Relaxed structures from a DFT study of SiCl2F2 adsorbed on Si-terminated C49-TiSi2(021) (axes a < c < b)

They can include metastable forms and reference structures, such as a clean host or a free molecule. Learned potentials proposed many of the starting structures, and made any amorphous part.

A slab (Cl2F2Si61Ti30), relaxed in rev-vdW-DF2 with the first 50 atoms held:
95
Lattice="11.7086 0 0 -1.6479 11.592 0 0 0 27.5" pbc="T T F"
Si 1.822 2.099 6
Si 10.859 4.418 6
Si 8.188 6.736 6
Si 5.517 9.055 6
Si 2.845 11.373 6
Si 8.806 2.053 6.371
Si 6.135 4.371 6.371
Si 3.464 6.689 6.371
Si 0.793 9.008 6.371
Si 9.83 11.326 6.371
Ti 7.108 0.096 7.026
Ti 4.437 2.414 7.026
Ti 1.766 4.732 7.026
Ti -0.906 7.051 7.026
Ti 8.132 9.369 7.026
Ti 11.299 2.226 7.299
Ti 8.627 4.544 7.299
Ti 5.956 6.863 7.299
Ti 3.285 9.181 7.299
Ti 0.614 11.499 7.299
Si 9.6 0.269 7.954
Si 6.929 2.587 7.954
Si 4.258 4.906 7.954
Si 1.586 7.224 7.954
Si -1.085 9.543 7.954
Si 4.876 0.222 8.325
Si 2.205 2.541 8.325
Si -0.466 4.859 8.325
Si 8.571 7.177 8.325
Si 5.9 9.496 8.325
Si 0.732 0.844 9.162
Si 9.77 3.162 9.162
Si 7.098 5.481 9.162
Si 4.427 7.799 9.162
Si 1.756 10.117 9.162
Si 7.717 0.797 9.533
Si 5.045 3.115 9.533
Si 2.374 5.434 9.533
Si -0.297 7.752 9.533
Si 8.74 10.07 9.533
Ti 3.347 1.158 10.188
Ti 0.676 3.477 10.188
Ti 9.713 5.795 10.188
Ti 7.042 8.114 10.188
Ti 4.371 10.432 10.188
Ti 10.209 0.97 10.46
Ti 7.538 3.289 10.46
Ti 4.866 5.607 10.46
Ti 2.195 7.926 10.46
Ti -0.476 10.244 10.46
Si 5.844 1.337 11.136
Si 3.173 3.655 11.136
Si 0.502 5.974 11.135
Si 9.539 8.292 11.135
Si 6.867 10.611 11.135
Si 1.149 1.323 11.516
Si 10.186 3.642 11.515
Si 7.514 5.96 11.514
Si 4.843 8.28 11.516
Si 2.172 10.597 11.516
Si 8.715 1.948 12.327
Si 6.044 4.266 12.327
Si 3.373 6.584 12.326
Si 0.702 8.902 12.326
Si 9.739 11.222 12.325
Si 3.925 1.824 12.813
Si 1.256 4.143 12.811
Si 10.294 6.46 12.812
Si 7.618 8.783 12.81
Si 4.949 11.098 12.813
Ti 11.251 2.171 13.336
Ti 8.58 4.489 13.335
Ti 5.908 6.808 13.336
Ti 3.237 9.126 13.338
Ti 0.565 11.444 13.339
Ti 6.461 2.049 13.615
Ti 3.79 4.367 13.615
Ti 1.12 6.685 13.615
Ti 10.155 9.003 13.614
Ti 7.485 11.322 13.615
Si 4.794 0.127 14.366
Si 2.123 2.446 14.366
Si -0.544 4.76 14.363
Si 8.484 7.079 14.35
Si 5.818 9.402 14.369
Si 8.887 2.147 14.643
Si 6.217 4.465 14.644
Si 3.545 6.782 14.643
Si 0.872 9.099 14.643
Si 9.909 11.419 14.641
F 10.012 9.121 17.436
F 7.678 8.081 17.692
Cl 9.956 6.201 17.893
Si 9.169 8.033 18.224
Cl 9.179 8.506 20.189

A slab (Cl2F2Si61Ti30), relaxed in rev-vdW-DF2 with the first 50 atoms held:
95
Lattice="11.7086 0 0 -1.6479 11.592 0 0 0 27.5" pbc="T T F"
Si 1.822 2.099 6
Si 10.859 4.418 6
Si 8.188 6.736 6
Si 5.517 9.055 6
Si 2.845 11.373 6
Si 8.806 2.053 6.371
Si 6.135 4.371 6.371
Si 3.464 6.689 6.371
Si 0.793 9.008 6.371
Si 9.83 11.326 6.371
Ti 7.108 0.096 7.026
Ti 4.437 2.414 7.026
Ti 1.766 4.732 7.026
Ti -0.906 7.051 7.026
Ti 8.132 9.369 7.026
Ti 11.299 2.226 7.299
Ti 8.627 4.544 7.299
Ti 5.956 6.863 7.299
Ti 3.285 9.181 7.299
Ti 0.614 11.499 7.299
Si 9.6 0.269 7.954
Si 6.929 2.587 7.954
Si 4.258 4.906 7.954
Si 1.586 7.224 7.954
Si -1.085 9.543 7.954
Si 4.876 0.222 8.325
Si 2.205 2.541 8.325
Si -0.466 4.859 8.325
Si 8.571 7.177 8.325
Si 5.9 9.496 8.325
Si 0.732 0.844 9.162
Si 9.77 3.162 9.162
Si 7.098 5.481 9.162
Si 4.427 7.799 9.162
Si 1.756 10.117 9.162
Si 7.717 0.797 9.533
Si 5.045 3.115 9.533
Si 2.374 5.434 9.533
Si -0.297 7.752 9.533
Si 8.74 10.07 9.533
Ti 3.347 1.158 10.188
Ti 0.676 3.477 10.188
Ti 9.713 5.795 10.188
Ti 7.042 8.114 10.188
Ti 4.371 10.432 10.188
Ti 10.209 0.97 10.46
Ti 7.538 3.289 10.46
Ti 4.866 5.607 10.46
Ti 2.195 7.926 10.46
Ti -0.476 10.244 10.46
Si 5.844 1.337 11.136
Si 3.173 3.655 11.135
Si 0.501 5.974 11.135
Si 9.538 8.293 11.135
Si 6.867 10.611 11.136
Si 1.149 1.323 11.516
Si 10.186 3.642 11.515
Si 7.514 5.961 11.516
Si 4.843 8.279 11.516
Si 2.172 10.597 11.516
Si 8.715 1.947 12.326
Si 6.044 4.266 12.327
Si 3.373 6.584 12.327
Si 0.702 8.903 12.327
Si 9.739 11.221 12.327
Si 3.926 1.824 12.811
Si 1.257 4.141 12.811
Si 10.289 6.463 12.811
Si 7.62 8.781 12.811
Si 4.948 11.098 12.813
Ti 11.25 2.171 13.335
Ti 8.58 4.488 13.335
Ti 5.909 6.807 13.339
Ti 3.236 9.125 13.338
Ti 0.565 11.445 13.339
Ti 6.461 2.048 13.615
Ti 3.79 4.366 13.615
Ti 1.118 6.684 13.614
Ti 10.156 9.003 13.615
Ti 7.484 11.322 13.615
Si 4.793 0.128 14.366
Si 2.127 2.444 14.365
Si -0.549 4.762 14.35
Si 8.486 7.087 14.365
Si 5.818 9.4 14.366
Si 8.886 2.145 14.642
Si 6.216 4.463 14.643
Si 3.543 6.78 14.644
Si 0.872 9.099 14.644
Si 9.909 11.418 14.643
Cl -0.121 2.652 17.755
Cl 9.112 4.91 17.77
F 0.281 5.577 17.938
Si 10.975 4.462 18.42
F 10.983 4.46 20.002

A slab (Cl2F2Si61Ti30), relaxed in rev-vdW-DF2 with the first 50 atoms held:
95
Lattice="11.7086 0 0 -1.6479 11.592 0 0 0 27.5" pbc="T T F"
Si 1.822 2.099 6
Si 10.859 4.418 6
Si 8.188 6.736 6
Si 5.517 9.055 6
Si 2.845 11.373 6
Si 8.806 2.053 6.371
Si 6.135 4.371 6.371
Si 3.464 6.689 6.371
Si 0.793 9.008 6.371
Si 9.83 11.326 6.371
Ti 7.108 0.096 7.026
Ti 4.437 2.414 7.026
Ti 1.766 4.732 7.026
Ti -0.906 7.051 7.026
Ti 8.132 9.369 7.026
Ti 11.299 2.226 7.299
Ti 8.627 4.544 7.299
Ti 5.956 6.863 7.299
Ti 3.285 9.181 7.299
Ti 0.614 11.499 7.299
Si 9.6 0.269 7.954
Si 6.929 2.587 7.954
Si 4.258 4.906 7.954
Si 1.586 7.224 7.954
Si -1.085 9.543 7.954
Si 4.876 0.222 8.325
Si 2.205 2.541 8.325
Si -0.466 4.859 8.325
Si 8.571 7.177 8.325
Si 5.9 9.496 8.325
Si 0.732 0.844 9.162
Si 9.77 3.162 9.162
Si 7.098 5.481 9.162
Si 4.427 7.799 9.162
Si 1.756 10.117 9.162
Si 7.717 0.797 9.533
Si 5.045 3.115 9.533
Si 2.374 5.434 9.533
Si -0.297 7.752 9.533
Si 8.74 10.07 9.533
Ti 3.347 1.158 10.188
Ti 0.676 3.477 10.188
Ti 9.713 5.795 10.188
Ti 7.042 8.114 10.188
Ti 4.371 10.432 10.188
Ti 10.209 0.97 10.46
Ti 7.538 3.289 10.46
Ti 4.866 5.607 10.46
Ti 2.195 7.926 10.46
Ti -0.476 10.244 10.46
Si 5.846 1.337 11.135
Si 3.172 3.655 11.135
Si 0.501 5.975 11.135
Si 9.538 8.293 11.136
Si 6.867 10.611 11.136
Si 1.148 1.323 11.514
Si 10.185 3.643 11.515
Si 7.515 5.96 11.516
Si 4.844 8.279 11.516
Si 2.172 10.596 11.515
Si 8.716 1.948 12.327
Si 6.044 4.266 12.327
Si 3.373 6.585 12.326
Si 0.701 8.903 12.327
Si 9.739 11.221 12.327
Si 3.93 1.822 12.808
Si 1.251 4.147 12.81
Si 10.291 6.462 12.812
Si 7.62 8.78 12.813
Si 4.949 11.098 12.814
Ti 11.251 2.171 13.334
Ti 8.58 4.489 13.338
Ti 5.908 6.807 13.338
Ti 3.237 9.126 13.338
Ti 0.566 11.445 13.335
Ti 6.462 2.048 13.615
Ti 3.788 4.366 13.613
Ti 1.118 6.686 13.615
Ti 10.156 9.004 13.615
Ti 7.485 11.322 13.615
Si 2.121 2.439 14.341
Si 4.794 0.127 14.368
Si -0.552 4.768 14.367
Si 8.489 7.082 14.366
Si 5.817 9.4 14.367
Si 8.889 2.145 14.644
Si 6.213 4.462 14.644
Si 3.543 6.78 14.643
Si 0.873 9.102 14.643
Si 9.912 11.421 14.644
F 0.427 2.769 17.465
F 2.301 4.525 17.527
Cl 3.144 1.727 17.997
Si 1.767 3.194 18.199
Cl 1.351 3.567 20.142

A slab (Cl2F2Si61Ti30), relaxed in rev-vdW-DF2 with the first 50 atoms held:
95
Lattice="11.7086 0 0 -1.6479 11.592 0 0 0 27.5" pbc="T T F"
Si 1.822 2.099 6
Si 10.859 4.418 6
Si 8.188 6.736 6
Si 5.517 9.055 6
Si 2.845 11.373 6
Si 8.806 2.053 6.371
Si 6.135 4.371 6.371
Si 3.464 6.689 6.371
Si 0.793 9.008 6.371
Si 9.83 11.326 6.371
Ti 7.108 0.096 7.026
Ti 4.437 2.414 7.026
Ti 1.766 4.732 7.026
Ti -0.906 7.051 7.026
Ti 8.132 9.369 7.026
Ti 11.299 2.226 7.299
Ti 8.627 4.544 7.299
Ti 5.956 6.863 7.299
Ti 3.285 9.181 7.299
Ti 0.614 11.499 7.299
Si 9.6 0.269 7.954
Si 6.929 2.587 7.954
Si 4.258 4.906 7.954
Si 1.586 7.224 7.954
Si -1.085 9.543 7.954
Si 4.876 0.222 8.325
Si 2.205 2.541 8.325
Si -0.466 4.859 8.325
Si 8.571 7.177 8.325
Si 5.9 9.496 8.325
Si 0.732 0.844 9.162
Si 9.77 3.162 9.162
Si 7.098 5.481 9.162
Si 4.427 7.799 9.162
Si 1.756 10.117 9.162
Si 7.717 0.797 9.533
Si 5.045 3.115 9.533
Si 2.374 5.434 9.533
Si -0.297 7.752 9.533
Si 8.74 10.07 9.533
Ti 3.347 1.158 10.188
Ti 0.676 3.477 10.188
Ti 9.713 5.795 10.188
Ti 7.042 8.114 10.188
Ti 4.371 10.432 10.188
Ti 10.209 0.97 10.46
Ti 7.538 3.289 10.46
Ti 4.866 5.607 10.46
Ti 2.195 7.926 10.46
Ti -0.476 10.244 10.46
Si 5.843 1.338 11.135
Si 3.172 3.656 11.136
Si 0.501 5.974 11.136
Si 9.54 8.292 11.136
Si 6.867 10.61 11.135
Si 1.149 1.323 11.516
Si 10.186 3.642 11.516
Si 7.515 5.96 11.515
Si 4.843 8.279 11.515
Si 2.172 10.598 11.516
Si 8.715 1.948 12.327
Si 6.044 4.266 12.327
Si 3.373 6.584 12.325
Si 0.701 8.903 12.326
Si 9.739 11.221 12.326
Si 3.925 1.825 12.811
Si 1.254 4.143 12.814
Si 10.29 6.462 12.815
Si 7.623 8.778 12.81
Si 4.947 11.102 12.809
Ti 11.251 2.171 13.338
Ti 8.58 4.489 13.338
Ti 5.908 6.807 13.334
Ti 3.239 9.126 13.337
Ti 0.566 11.444 13.339
Ti 6.46 2.049 13.614
Ti 3.79 4.366 13.615
Ti 1.119 6.686 13.615
Ti 10.156 9.004 13.616
Ti 7.484 11.321 13.612
Si 5.816 9.401 14.35
Si 4.792 0.13 14.365
Si 2.123 2.445 14.366
Si -0.548 4.763 14.367
Si 8.487 7.083 14.368
Si 8.886 2.144 14.643
Si 6.216 4.464 14.643
Si 3.544 6.781 14.642
Si 0.874 9.099 14.643
Si 9.909 11.419 14.643
F 3.258 9.244 17.428
Cl 5.842 7.91 17.927
Cl 5.388 11.238 17.89
Si 4.57 9.438 18.299
F 4.136 9.393 19.821

A slab (Cl2F2Si61Ti30), relaxed in rev-vdW-DF2 with the first 50 atoms held:
95
Lattice="11.7086 0 0 -1.6479 11.592 0 0 0 27.5" pbc="T T F"
Si 1.822 2.099 6
Si 10.859 4.418 6
Si 8.188 6.736 6
Si 5.517 9.055 6
Si 2.845 11.373 6
Si 8.806 2.053 6.371
Si 6.135 4.371 6.371
Si 3.464 6.689 6.371
Si 0.793 9.008 6.371
Si 9.83 11.326 6.371
Ti 7.108 0.096 7.026
Ti 4.437 2.414 7.026
Ti 1.766 4.732 7.026
Ti -0.906 7.051 7.026
Ti 8.132 9.369 7.026
Ti 11.299 2.226 7.299
Ti 8.627 4.544 7.299
Ti 5.956 6.863 7.299
Ti 3.285 9.181 7.299
Ti 0.614 11.499 7.299
Si 9.6 0.269 7.954
Si 6.929 2.587 7.954
Si 4.258 4.906 7.954
Si 1.586 7.224 7.954
Si -1.085 9.543 7.954
Si 4.876 0.222 8.325
Si 2.205 2.541 8.325
Si -0.466 4.859 8.325
Si 8.571 7.177 8.325
Si 5.9 9.496 8.325
Si 0.732 0.844 9.162
Si 9.77 3.162 9.162
Si 7.098 5.481 9.162
Si 4.427 7.799 9.162
Si 1.756 10.117 9.162
Si 7.717 0.797 9.533
Si 5.045 3.115 9.533
Si 2.374 5.434 9.533
Si -0.297 7.752 9.533
Si 8.74 10.07 9.533
Ti 3.347 1.158 10.188
Ti 0.676 3.477 10.188
Ti 9.713 5.795 10.188
Ti 7.042 8.114 10.188
Ti 4.371 10.432 10.188
Ti 10.209 0.97 10.46
Ti 7.538 3.289 10.46
Ti 4.866 5.607 10.46
Ti 2.195 7.926 10.46
Ti -0.476 10.244 10.46
Si 5.844 1.337 11.136
Si 3.173 3.655 11.136
Si 0.502 5.974 11.135
Si 9.539 8.292 11.135
Si 6.867 10.611 11.135
Si 1.149 1.323 11.516
Si 10.186 3.642 11.515
Si 7.514 5.96 11.514
Si 4.843 8.279 11.516
Si 2.172 10.597 11.516
Si 8.715 1.948 12.327
Si 6.044 4.266 12.327
Si 3.373 6.584 12.326
Si 0.701 8.902 12.326
Si 9.739 11.221 12.326
Si 3.925 1.824 12.813
Si 1.256 4.143 12.811
Si 10.294 6.46 12.812
Si 7.618 8.783 12.81
Si 4.949 11.098 12.813
Ti 11.251 2.171 13.336
Ti 8.58 4.489 13.335
Ti 5.908 6.808 13.336
Ti 3.237 9.126 13.338
Ti 0.565 11.443 13.339
Ti 6.461 2.049 13.615
Ti 3.79 4.367 13.615
Ti 1.119 6.685 13.615
Ti 10.155 9.003 13.615
Ti 7.485 11.322 13.615
Si 8.483 7.079 14.349
Si 4.794 0.127 14.366
Si 2.123 2.446 14.366
Si -0.545 4.761 14.364
Si 5.818 9.402 14.369
Si 8.887 2.147 14.643
Si 6.217 4.465 14.643
Si 3.545 6.782 14.643
Si 0.872 9.099 14.643
Si 9.909 11.419 14.641
F 9.992 9.077 17.423
F 7.641 8.079 17.689
Cl 9.885 6.16 17.897
Si 9.132 8.008 18.218
Cl 9.154 8.492 20.181
